Relaxed point defects in LuTa7O19 (P-6c2)

Each is one defect in a periodic cell, named by the atoms that it adds and removes. Nearby atoms may have rearranged, and its site needn't be the most stable one. Unless it was free, the lattice is the bulk crystal's, which may come from another functional.

N in place of one O atom (Lu6NO113Ta42, charge +1), loosely relaxed in r2SCAN:
162
Lattice="9.3022 5.3706 0 0 10.7413 0 0 0 19.8817" pbc="T T T"
Lu -0.001 0.001 0.009
Ta 6.202 3.581 0.002
Lu 3.098 5.363 0.038
Ta 3.09 8.947 0.015
Ta 9.299 8.934 0
Lu 6.207 10.736 0.003
O 1.644 3.854 1.1
O 5.134 4.858 1.103
O 2.523 7.381 1.1
O 8.726 7.374 1.102
O 4.744 9.23 1.096
O 2.025 10.232 1.099
O 8.227 10.222 1.095
O 5.626 12.751 1.092
O 7.844 14.611 1.095
O 3.099 5.365 2.593
O 0 10.734 2.6
O 6.2 10.735 2.592
O 1.562 1.788 3.046
O 3.865 3.108 3.039
O 0.77 5.82 3.04
O 6.969 5.818 3.048
O 4.66 7.156 3.045
O 0.765 8.475 3.043
O 6.963 8.471 3.04
O 3.866 11.197 3.034
O 7.767 12.529 3.032
Ta 1.98 3.726 3.092
Ta 5.084 5.222 3.098
Ta 2.239 7.155 3.101
Ta 8.438 7.152 3.095
Ta 5.087 9.094 3.082
Ta 1.983 10.597 3.094
Ta 8.186 10.597 3.083
Ta 5.335 12.525 3.078
Ta 8.186 14.468 3.091
O 3.1 8.946 3.295
O 9.298 8.944 3.298
O 6.201 14.311 3.297
O 2.073 4.058 4.975
O 4.758 5.126 4.979
O 2.477 6.915 4.979
O 8.687 6.911 4.973
O 5.167 9.437 4.963
O 1.656 10.501 4.975
O 7.859 10.503 4.968
O 5.581 12.285 4.965
O 8.275 14.792 4.974
O 0.003 3.578 6.64
O 3.103 8.949 6.641
O 6.206 14.316 6.642
Ta 1.988 3.728 6.848
Ta 8.443 7.162 6.846
Ta 5.09 9.093 6.829
Ta 1.993 10.601 6.847
Ta 8.196 10.601 6.839
Ta 5.345 12.53 6.828
Ta 8.189 14.471 6.848
O 1.566 1.792 6.9
O 3.873 3.115 6.906
Ta 5.093 5.224 6.856
O 0.777 5.824 6.906
O 6.977 5.82 6.902
Ta 2.244 7.162 6.858
O 4.662 7.158 6.893
O 0.769 8.482 6.914
O 6.966 8.475 6.891
O 3.873 11.201 6.898
O 7.769 12.532 6.899
O 3.106 5.367 7.389
O 0.005 10.739 7.374
O 6.205 10.739 7.361
O 1.638 3.851 8.847
O 8.724 7.394 8.841
O 4.741 9.229 8.82
O 8.235 10.22 8.835
O 5.64 12.764 8.841
O 7.838 14.602 8.849
O 5.165 4.861 8.853
O 2.536 7.399 8.852
O 2.042 10.246 8.852
Lu 0.016 0.022 9.844
Lu 6.2 10.736 9.827
Lu 3.095 5.374 9.876
Ta 3.127 8.972 9.949
Ta 0.002 3.592 9.954
Ta 6.203 14.293 9.952
O 0.549 2.006 11.046
O 4.543 3.857 11.017
O 1.06 4.881 11.019
O 4.255 10.203 11.035
O 7.344 4.813 11.078
O 3.681 7.418 11.05
O 1.47 9.292 11.078
O 7.62 9.281 11.056
O 6.751 12.689 11.064
O 3.116 5.429 12.483
O 0.141 10.773 12.716
O 6.212 10.771 12.679
O 7.587 7.107 12.938
N 2.805 11.769 12.935
O 4.056 12.501 12.914
O 8.521 13.872 12.944
Ta 0.971 1.825 13.028
O 2.27 3.366 12.998
Ta 4.21 3.855 13.021
Ta 1.165 5.155 13.045
Ta 7.302 5.197 13.03
O 5.385 5.746 13.026
O 1.578 7.125 12.982
Ta 3.91 7.177 13.046
O 5.382 8.488 12.99
Ta 1.062 8.999 13.027
Ta 7.3 9.02 13.016
O 8.625 11.213 12.978
Ta 7.191 12.471 13.029
Ta 4.314 10.453 13.067
O 9.274 8.9 13.195
O 3.04 9.016 13.221
O 6.128 14.18 13.158
O 0.66 1.579 14.906
O 4.132 4.038 14.912
O 1.418 5.15 14.922
O 7.612 5.061 14.89
O 3.703 6.955 14.906
O 1.057 9.381 14.895
O 7.251 9.383 14.889
O 4.574 10.501 14.938
O 6.835 12.315 14.891
O 6.19 3.579 16.6
O 3.106 8.951 16.587
O 9.301 8.957 16.599
Ta 0.854 1.786 16.782
Ta 4.203 3.721 16.805
Ta 1.111 5.23 16.818
Ta 7.321 5.21 16.792
O 5.438 5.839 16.829
Ta 3.966 7.157 16.819
O 7.745 7.151 16.806
Ta 1.116 9.094 16.794
Ta 7.313 9.089 16.787
Ta 4.212 10.598 16.823
O 2.334 11.201 16.849
O 8.535 11.216 16.84
O 4.637 12.529 16.84
Ta 7.054 12.529 16.794
O 8.524 13.866 16.83
O 2.328 3.115 16.854
O 1.531 7.166 16.861
O 5.437 8.481 16.85
O 3.097 5.373 17.267
O 6.204 10.739 17.279
O 9.299 16.109 17.258
O 0.565 2.001 18.784
O 4.55 3.872 18.788
O 1.072 4.862 18.795
O 7.272 4.863 18.774
O 3.676 7.379 18.786
O 1.455 9.241 18.78
O 7.655 9.224 18.777
O 4.175 10.229 18.792
O 6.778 12.753 18.779

N in place of one O atom (Lu6NO113Ta42, charge +3), loosely relaxed in r2SCAN:
162
Lattice="9.3022 5.3706 0 0 10.7413 0 0 0 19.8817" pbc="T T T"
Lu 6.061 10.812 0.154
O 2.074 10.226 1.043
O 8.227 10.494 1.01
N 0.02 2.526 1.071
O 1.253 3.318 1.114
O 5.218 4.89 1.071
O 2.584 7.447 1.061
O 4.747 9.248 1.119
O 5.547 12.759 1.138
O 7.85 14.426 1.065
O 3.02 5.293 2.382
O 9.275 5.427 2.368
O 6.186 10.718 2.644
O 6.913 8.217 2.783
O 7.01 5.683 3.049
O 0.83 5.783 3.009
O 4.547 7.047 3.022
Ta 2.289 7.192 3.041
O 0.822 8.594 2.984
O 3.706 11.342 2.973
O 3.828 3.211 3.08
Ta 5.016 5.089 3.083
Ta 5.167 8.93 3.058
Ta 1.933 10.571 3.055
Ta 8.195 10.756 3.09
Ta 5.189 12.499 3.117
O 7.923 12.599 3.092
Ta 8.153 14.556 3.088
O 1.422 1.809 3.21
Ta 1.862 3.786 3.179
Ta 8.488 7.12 3.167
O 3.157 8.983 3.274
O 9.167 8.997 3.321
O 6.188 14.237 3.271
O 2.449 6.908 4.918
O 5.253 9.342 4.908
O 1.621 10.483 4.938
O 7.849 10.552 4.945
O 2.047 4.075 4.985
O 4.752 5.123 4.962
O 8.596 6.902 4.983
O 5.536 12.262 4.96
O 8.293 14.805 4.962
O 0.009 3.578 6.604
O 6.177 3.579 6.616
O 3.102 8.917 6.572
Ta 5.111 5.273 6.85
Ta 2.223 7.137 6.815
Ta 5.075 9.125 6.813
Ta 1.964 10.546 6.814
Ta 8.177 10.59 6.826
Ta 8.167 14.456 6.844
O 1.516 1.759 6.895
O 3.812 3.018 6.907
Ta 1.989 3.686 6.901
O 0.746 5.845 6.895
O 6.984 5.837 6.915
O 4.696 7.178 6.877
Ta 8.449 7.177 6.914
O 0.775 8.504 6.884
O 6.989 8.519 6.912
O 3.876 11.128 6.854
Ta 5.324 12.525 6.85
O 7.755 12.534 6.891
O 3.109 5.356 7.306
O 6.2 10.745 7.348
O 9.293 16.096 7.379
O 1.641 3.873 8.837
O 5.128 4.851 8.82
O 2.552 7.382 8.807
O 4.748 9.223 8.815
O 2.053 10.21 8.818
O 8.249 10.246 8.837
O 5.614 12.751 8.837
O 7.834 14.589 8.832
O 8.708 7.408 8.862
Lu 3.123 5.387 9.9
Ta 3.121 8.946 9.908
Lu 0.008 10.696 9.858
Lu 6.19 10.747 9.888
Ta 6.204 14.313 9.947
Ta 9.279 9.004 9.951
O 0.634 1.995 10.983
O 4.563 3.896 11.04
O 7.299 4.842 11.041
O 1.082 4.884 11.035
O 3.689 7.367 11.026
O 1.457 9.231 11.023
O 7.652 9.237 11.044
O 4.206 10.22 11.025
O 6.764 12.744 11.038
O 3.116 5.387 12.587
O 0.029 10.733 12.577
O 6.213 10.738 12.603
Ta 0.883 1.793 12.894
O 2.345 3.148 12.971
Ta 4.243 3.736 13.019
Ta 1.148 5.205 13.026
Ta 7.354 5.223 13.022
O 5.473 5.841 12.962
O 1.515 7.139 13.017
Ta 4.02 7.171 12.992
O 7.786 7.165 12.967
O 5.485 8.487 13.041
Ta 1.124 9.056 12.987
Ta 7.355 9.118 13.044
Ta 4.222 10.613 13.006
O 8.544 11.174 12.974
O 2.367 11.259 12.957
Ta 7.078 12.527 13.03
O 4.668 12.55 12.974
O 8.545 13.851 12.956
O 0.033 3.572 13.132
O 3.117 8.951 13.191
O 6.223 14.332 13.268
O 0.635 1.729 14.903
O 4.109 4.072 14.916
O 7.687 5.124 14.927
O 3.734 6.92 14.881
O 1.071 9.448 14.89
O 4.49 10.528 14.895
O 6.925 12.319 14.927
O 1.265 5.047 14.988
O 7.483 9.362 14.974
O 3.172 8.996 16.622
O 6.207 14.26 16.592
Ta 0.78 1.806 16.68
Ta 3.941 7.154 16.732
Ta 1.187 9.168 16.747
Ta 4.231 3.758 16.775
Ta 1.192 5.228 16.841
Ta 7.332 5.172 16.788
O 5.457 5.787 16.824
O 7.872 7.149 16.775
O 1.665 7.176 16.788
O 5.503 8.358 16.767
Ta 7.226 9.044 16.814
Ta 4.201 10.71 16.758
O 2.22 11.187 16.824
Ta 7.196 12.522 16.795
O 4.406 12.59 16.843
O 8.589 13.943 16.844
O 2.201 3.218 16.85
O 6.187 10.782 17
O 8.664 11.267 16.986
O 3.141 5.389 17.326
O 0.02 0.057 17.443
O 9.273 8.947 17.435
O 4.216 10.298 18.749
O 6.694 12.68 18.744
O 4.545 3.854 18.782
O 7.252 4.768 18.773
O 3.833 7.426 18.767
O 1.482 9.094 18.765
O 7.272 9.336 18.855
O 1.244 5.138 19.028
Ta 9.095 9.366 19.591
O 0.094 1.849 19.693
Lu 3.328 5.573 19.823
Ta 3.156 8.986 19.84
Lu 0.003 10.305 19.843
Ta 6.164 14.268 19.867

N in place of one O atom (Lu6NO113Ta42, atomic moments summing to 0.7 μB), loosely relaxed in r2SCAN:
162
Lattice="9.3022 5.3706 0 0 10.7413 0 0 0 19.8817" pbc="T T T"
Lu 9.299 5.368 0.015
Ta 3.103 8.945 0.015
Ta 9.298 8.955 0.003
O 1.648 3.872 1.093
O 5.124 4.86 1.094
O 2.524 7.376 1.097
O 8.727 7.38 1.093
O 4.749 9.233 1.098
O 2.029 10.232 1.1
O 8.225 10.238 1.092
O 5.629 12.746 1.093
O 7.847 14.607 1.096
O 3.1 5.368 2.608
O 6.2 10.738 2.602
O 9.301 16.109 2.594
O 1.558 1.789 3.041
O 3.86 3.102 3.033
O 0.764 5.83 3.037
O 6.972 5.823 3.037
O 4.668 7.162 3.04
O 0.763 8.483 3.042
O 6.966 8.478 3.039
O 3.867 11.193 3.041
O 7.763 12.534 3.041
Ta 1.985 3.728 3.085
Ta 5.085 5.231 3.084
Ta 2.236 7.156 3.093
Ta 8.442 7.158 3.093
Ta 5.087 9.101 3.093
Ta 1.982 10.596 3.096
Ta 8.183 10.601 3.089
Ta 5.338 12.526 3.088
Ta 8.183 14.474 3.094
O 3.1 8.945 3.282
O 9.301 8.95 3.275
O 6.196 14.318 3.28
O 2.055 4.053 4.966
O 4.766 5.127 4.967
O 2.477 6.929 4.97
O 8.677 6.932 4.971
O 5.159 9.424 4.971
O 1.663 10.498 4.973
O 7.865 10.496 4.968
O 5.577 12.299 4.968
O 8.257 14.798 4.97
O 9.296 8.95 6.663
O 3.098 8.953 6.661
O 6.199 14.319 6.661
Ta 1.981 3.737 6.845
Ta 5.078 5.228 6.847
Ta 8.183 10.605 6.848
Ta 5.335 12.53 6.847
O 1.563 1.797 6.901
O 3.863 3.115 6.899
O 0.768 5.826 6.898
O 6.963 5.827 6.902
Ta 2.239 7.161 6.851
O 4.656 7.163 6.902
Ta 8.434 7.158 6.856
O 0.762 8.479 6.903
O 6.958 8.476 6.903
Ta 5.084 9.103 6.852
Ta 1.98 10.605 6.859
O 3.865 11.203 6.902
O 7.768 12.535 6.895
Ta 8.186 14.475 6.855
O 3.097 5.371 7.326
O 9.298 5.372 7.327
O 6.2 10.741 7.323
O 1.648 3.875 8.842
O 5.117 4.864 8.845
O 2.521 7.379 8.846
O 8.723 7.38 8.846
O 4.752 9.249 8.847
O 2.022 10.237 8.845
O 8.219 10.246 8.845
O 5.631 12.739 8.842
O 7.851 14.607 8.844
Ta 0.004 3.593 9.928
Ta 6.191 3.583 9.931
Ta 3.105 8.944 9.934
Lu 6.203 10.751 9.946
Lu 3.102 5.371 9.964
Lu 9.295 5.373 9.975
O 0.589 2.036 11.026
O 4.541 3.829 11.031
O 1.058 4.876 11.031
O 7.233 4.872 11.021
O 3.7 7.389 11.027
O 1.477 9.238 11.045
O 7.657 9.231 11.043
O 4.166 10.243 11.047
O 6.784 12.76 11.041
O 3.11 5.346 12.486
O 9.27 5.391 12.451
O 6.257 10.752 12.54
Ta 0.754 1.821 13.033
O 2.275 3.132 12.986
Ta 4.179 3.662 13.018
Ta 1.145 5.249 13.025
Ta 7.311 5.17 13.03
O 5.446 5.834 12.981
Ta 3.934 7.121 13.031
O 7.764 7.147 12.993
O 1.643 7.183 12.988
O 5.428 8.471 12.963
Ta 7.281 9.045 13.019
Ta 1.161 9.167 13.049
Ta 4.287 10.547 13.037
N 2.266 11.123 13.013
O 8.644 11.363 12.957
O 4.577 12.501 12.969
Ta 7.128 12.548 13.021
O 8.517 13.967 12.995
O 9.262 9.02 13.248
O 6.177 14.298 13.231
O 3.148 8.937 13.264
O 0.646 1.535 14.907
O 4.127 4.034 14.899
O 1.464 5.149 14.906
O 7.644 5.145 14.911
O 3.745 6.91 14.922
O 1.036 9.422 14.932
O 7.216 9.43 14.896
O 4.533 10.517 14.923
O 6.833 12.295 14.897
O 0.007 3.574 16.549
O 6.208 3.587 16.58
O 3.099 8.953 16.598
Ta 0.868 1.784 16.806
O 2.329 3.129 16.846
Ta 4.221 3.726 16.779
Ta 1.128 5.211 16.782
Ta 7.327 5.232 16.792
Ta 3.974 7.161 16.796
O 7.748 7.17 16.839
O 5.435 8.501 16.839
Ta 1.109 9.075 16.813
Ta 7.326 9.109 16.776
Ta 4.219 10.593 16.809
O 8.533 11.185 16.828
O 4.647 12.537 16.842
Ta 7.058 12.525 16.777
O 8.532 13.846 16.845
O 5.45 5.845 16.855
O 1.531 7.152 16.852
O 2.349 11.224 16.856
O 3.108 5.372 17.28
O 0.003 10.737 17.28
O 6.201 10.745 17.285
O 0.575 2.014 18.781
O 4.558 3.866 18.778
O 1.071 4.853 18.775
O 7.278 4.859 18.784
O 3.677 7.382 18.787
O 1.453 9.236 18.792
O 7.665 9.239 18.773
O 4.174 10.234 18.792
O 6.778 12.753 18.778
Lu 3.102 5.366 19.867
Lu 6.203 10.744 19.875
Ta 6.202 14.317 19.877

N in place of one O atom (Lu6NO113Ta42, charge +2, atomic moments summing to 0.7 μB), loosely relaxed in r2SCAN:
162
Lattice="9.3022 5.3706 0 0 10.7413 0 0 0 19.8817" pbc="T T T"
Ta 3.091 8.94 0.025
Ta 9.3 8.946 0.002
Lu 0.001 10.74 0.04
Lu 6.209 10.739 0.026
Ta 6.208 14.321 0.001
Lu 3.101 5.364 0.059
O 1.644 3.862 1.098
O 5.137 4.855 1.103
O 2.523 7.38 1.101
O 8.727 7.381 1.098
O 4.745 9.226 1.099
O 2.03 10.229 1.1
O 8.23 10.228 1.092
O 5.631 12.751 1.091
O 7.845 14.606 1.096
O 3.102 5.366 2.585
O 0.001 10.736 2.585
O 6.202 10.735 2.586
O 1.562 1.791 3.046
O 3.867 3.113 3.04
O 0.775 5.82 3.042
O 6.97 5.819 3.046
O 0.769 8.478 3.048
O 6.962 8.469 3.039
O 3.866 11.199 3.036
O 7.773 12.53 3.033
Ta 1.98 3.728 3.09
Ta 5.087 5.22 3.099
Ta 2.245 7.156 3.109
O 4.656 7.155 3.051
Ta 8.437 7.154 3.092
Ta 5.089 9.092 3.087
Ta 1.985 10.6 3.096
Ta 8.19 10.602 3.083
Ta 5.334 12.527 3.078
Ta 8.191 14.467 3.092
O 3.102 8.948 3.298
O 9.298 8.946 3.296
O 6.204 14.31 3.3
O 2.073 4.062 4.973
O 4.761 5.132 4.983
O 2.478 6.915 4.984
O 8.682 6.914 4.974
O 5.168 9.433 4.969
O 1.653 10.503 4.975
O 7.856 10.501 4.966
O 5.581 12.283 4.964
O 8.273 14.8 4.973
O 0.001 3.577 6.65
O 3.097 8.952 6.651
O 6.204 14.319 6.65
Ta 1.988 3.731 6.84
Ta 8.434 7.162 6.843
Ta 5.083 9.096 6.835
Ta 1.991 10.609 6.844
Ta 8.19 10.599 6.831
Ta 5.345 12.531 6.824
Ta 8.188 14.469 6.843
O 1.57 1.796 6.9
O 3.875 3.12 6.906
Ta 5.087 5.226 6.857
O 0.773 5.821 6.907
O 6.969 5.826 6.909
Ta 2.237 7.165 6.86
O 4.657 7.162 6.908
O 0.762 8.476 6.912
O 6.965 8.482 6.897
O 3.873 11.202 6.9
O 7.761 12.531 6.889
O 0 0 7.372
O 3.102 5.37 7.393
O 6.203 10.739 7.365
O 1.642 3.854 8.848
O 8.727 7.389 8.848
O 4.739 9.241 8.839
O 2.027 10.243 8.849
O 8.233 10.23 8.843
O 5.645 12.757 8.843
O 7.839 14.594 8.848
O 5.156 4.861 8.871
O 2.52 7.402 8.861
Lu 0.003 0.011 9.824
Lu 6.2 10.744 9.823
Ta 0.002 3.602 9.928
Lu 3.093 5.375 9.859
Ta 3.117 8.975 9.943
Ta 6.201 14.29 9.944
O 4.526 3.799 11.027
O 1.051 4.873 11.025
O 3.692 7.439 11.05
O 4.214 10.253 11.047
O 0.564 2.01 11.058
O 7.335 4.814 11.074
O 1.478 9.312 11.094
O 7.636 9.264 11.068
O 6.747 12.689 11.071
O 3.115 5.434 12.443
O 0.151 10.788 12.727
O 6.243 10.757 12.66
O 7.643 7.099 12.949
N 2.836 11.76 12.942
O 3.99 12.442 12.915
Ta 0.871 1.893 13.031
O 2.259 3.356 12.985
Ta 4.208 3.892 13.016
Ta 1.171 5.185 13.038
Ta 7.317 5.159 13.033
O 5.388 5.745 13.018
O 1.602 7.138 12.977
Ta 3.886 7.166 13.046
O 5.376 8.484 12.987
Ta 1.063 9.017 13.037
Ta 7.295 8.992 13.011
O 8.664 11.287 12.967
Ta 7.204 12.479 13.028
O 8.505 13.921 12.955
Ta 4.382 10.37 13.069
O 3.047 9.005 13.232
O 9.253 8.956 13.244
O 6.114 14.179 13.155
O 0.74 1.566 14.884
O 4.127 3.997 14.899
O 7.612 5.063 14.891
O 1.446 5.162 14.908
O 3.714 6.946 14.903
O 1.067 9.392 14.897
O 7.225 9.392 14.873
O 4.535 10.548 14.922
O 6.824 12.314 14.88
O 0.013 3.582 16.542
O 6.192 3.583 16.593
O 3.112 8.95 16.574
Ta 0.857 1.786 16.811
Ta 4.205 3.71 16.817
Ta 1.121 5.227 16.808
Ta 7.327 5.217 16.799
O 5.46 5.861 16.833
Ta 3.984 7.162 16.824
O 7.774 7.16 16.792
O 5.446 8.497 16.842
Ta 1.118 9.085 16.803
Ta 7.331 9.107 16.778
Ta 4.21 10.592 16.848
O 8.53 11.195 16.822
Ta 7.056 12.532 16.79
O 8.528 13.858 16.825
O 2.329 3.113 16.87
O 1.523 7.163 16.862
O 2.338 11.205 16.859
O 4.633 12.527 16.853
O 3.109 5.374 17.229
O 0.002 10.734 17.25
O 6.205 10.745 17.257
O 0.57 2.004 18.781
O 4.552 3.881 18.785
O 1.079 4.854 18.779
O 7.28 4.862 18.774
O 3.677 7.377 18.781
O 1.462 9.241 18.779
O 7.67 9.232 18.763
O 4.18 10.231 18.798
O 6.776 12.752 18.773

N in place of one O atom (Lu6NO113Ta42, charge -1), loosely relaxed in r2SCAN:
162
Lattice="9.3022 5.3706 0 0 10.7413 0 0 0 19.8817" pbc="T T T"
Ta 6.202 3.58 0.008
Ta 3.103 8.952 0.023
Ta 9.301 8.953 0.322
O 1.9 3.79 0.94
O 8.533 7.202 0.939
O 8.171 10.498 0.941
O 5.129 4.871 1.08
O 2.536 7.372 1.096
O 4.753 9.247 1.096
O 2.02 10.232 1.096
O 5.621 12.745 1.078
O 7.854 14.605 1.078
N 9.3 8.953 2.519
O 3.118 5.373 2.621
O 6.188 10.751 2.627
O 9.299 16.093 2.615
O 3.84 3.087 2.996
Ta 1.944 3.771 3.03
O 6.971 5.843 3.002
O 4.671 7.178 3.035
Ta 8.495 7.173 3.03
O 0.777 8.471 3.032
Ta 8.17 10.555 3.03
O 3.85 11.19 3.032
O 7.79 12.529 3
O 1.509 1.785 3.09
Ta 5.113 5.251 3.065
O 0.799 5.788 3.093
Ta 2.256 7.15 3.087
O 6.983 8.52 3.087
Ta 5.088 9.121 3.089
Ta 1.966 10.588 3.088
Ta 5.304 12.543 3.064
Ta 8.187 14.445 3.066
O 3.102 8.947 3.302
O 6.198 14.318 3.279
O 1.935 3.978 4.93
O 8.678 7.074 4.93
O 7.99 10.427 4.929
O 4.771 5.132 4.954
O 2.494 6.928 4.976
O 5.155 9.436 4.978
O 1.657 10.486 4.978
O 5.572 12.3 4.952
O 8.264 14.79 4.954
O 6.202 14.319 6.648
O -0.001 3.578 6.726
O 3.1 8.949 6.664
Ta 1.979 3.737 6.844
Ta 5.085 5.23 6.827
Ta 2.236 7.159 6.846
Ta 8.449 7.162 6.845
Ta 5.087 9.099 6.849
Ta 1.987 10.604 6.85
Ta 8.185 10.592 6.846
Ta 5.341 12.529 6.824
Ta 8.187 14.473 6.826
O 1.561 1.793 6.901
O 3.86 3.112 6.861
O 0.77 5.823 6.9
O 6.976 5.83 6.857
O 4.672 7.162 6.901
O 0.759 8.471 6.905
O 6.967 8.482 6.905
O 3.867 11.204 6.902
O 7.765 12.526 6.855
O 3.102 5.366 7.301
O 9.3 5.369 7.301
O 6.204 10.741 7.304
O 1.655 3.87 8.84
O 5.125 4.859 8.828
O 2.535 7.37 8.843
O 8.727 7.371 8.841
O 4.75 9.249 8.844
O 2.016 10.233 8.844
O 8.225 10.243 8.841
O 5.639 12.751 8.828
O 7.844 14.618 8.827
Ta 6.201 3.58 9.916
Ta 3.099 8.949 9.94
Lu 0.004 0.023 9.963
Ta 0.001 3.58 9.978
Lu 3.077 5.363 9.962
Lu 6.217 10.726 9.96
O 0.572 2.012 11.05
O 4.554 3.869 11.033
O 1.073 4.859 11.048
O 7.277 4.858 11.034
O 3.665 7.386 11.045
O 1.46 9.24 11.043
O 7.655 9.237 11.047
O 4.172 10.221 11.043
O 6.771 12.752 11.034
O 0 0.003 12.546
O 3.1 5.369 12.548
O 6.204 10.741 12.546
O 2.321 3.126 13.013
Ta 4.211 3.713 13.024
Ta 7.318 5.228 13.025
O 5.445 5.846 12.965
O 1.54 7.161 12.994
Ta 3.963 7.159 13.04
O 7.747 7.166 13.01
O 5.427 8.496 12.996
Ta 1.117 9.092 13.04
Ta 4.22 10.589 13.04
O 2.337 11.204 12.992
O 8.54 11.199 13.008
O 4.63 12.531 12.965
Ta 7.073 12.527 13.024
O 8.534 13.858 12.969
Ta 0.845 1.777 13.101
Ta 1.138 5.211 13.102
Ta 7.317 9.112 13.098
O 0.001 3.583 13.229
O 6.202 3.582 13.238
O 3.101 8.952 13.246
O 4.132 4.064 14.902
O 7.66 5.134 14.903
O 3.723 6.913 14.913
O 1.025 9.426 14.913
O 4.555 10.514 14.912
O 6.813 12.285 14.901
O 0.643 1.57 14.956
O 1.421 5.146 14.956
O 7.239 9.397 14.954
O 3.101 8.954 16.544
O 0.001 3.583 16.592
O 6.203 3.584 16.557
Ta 4.219 3.735 16.779
Ta 7.331 5.215 16.779
O 5.441 5.832 16.823
Ta 3.976 7.169 16.798
Ta 1.118 9.078 16.799
Ta 4.206 10.599 16.796
O 4.644 12.539 16.822
Ta 7.053 12.527 16.778
O 8.523 13.867 16.821
Ta 0.863 1.812 16.906
O 2.336 3.142 16.868
Ta 1.1 5.211 16.905
O 7.751 7.148 16.871
O 1.531 7.16 16.86
O 5.436 8.491 16.858
Ta 7.337 9.083 16.902
O 2.34 11.217 16.861
O 8.521 11.207 16.868
O 3.107 5.381 17.33
O 0.005 10.734 17.33
O 6.192 10.744 17.329
O 0.63 2.064 18.83
O 4.578 3.86 18.761
O 7.254 4.847 18.761
O 1.001 4.885 18.829
O 3.692 7.413 18.769
O 1.473 9.209 18.77
O 7.671 9.17 18.829
O 4.139 10.232 18.769
O 6.772 12.779 18.76
Lu 3.126 5.344 19.798
Lu 9.266 5.362 19.8
Lu 6.214 10.777 19.791
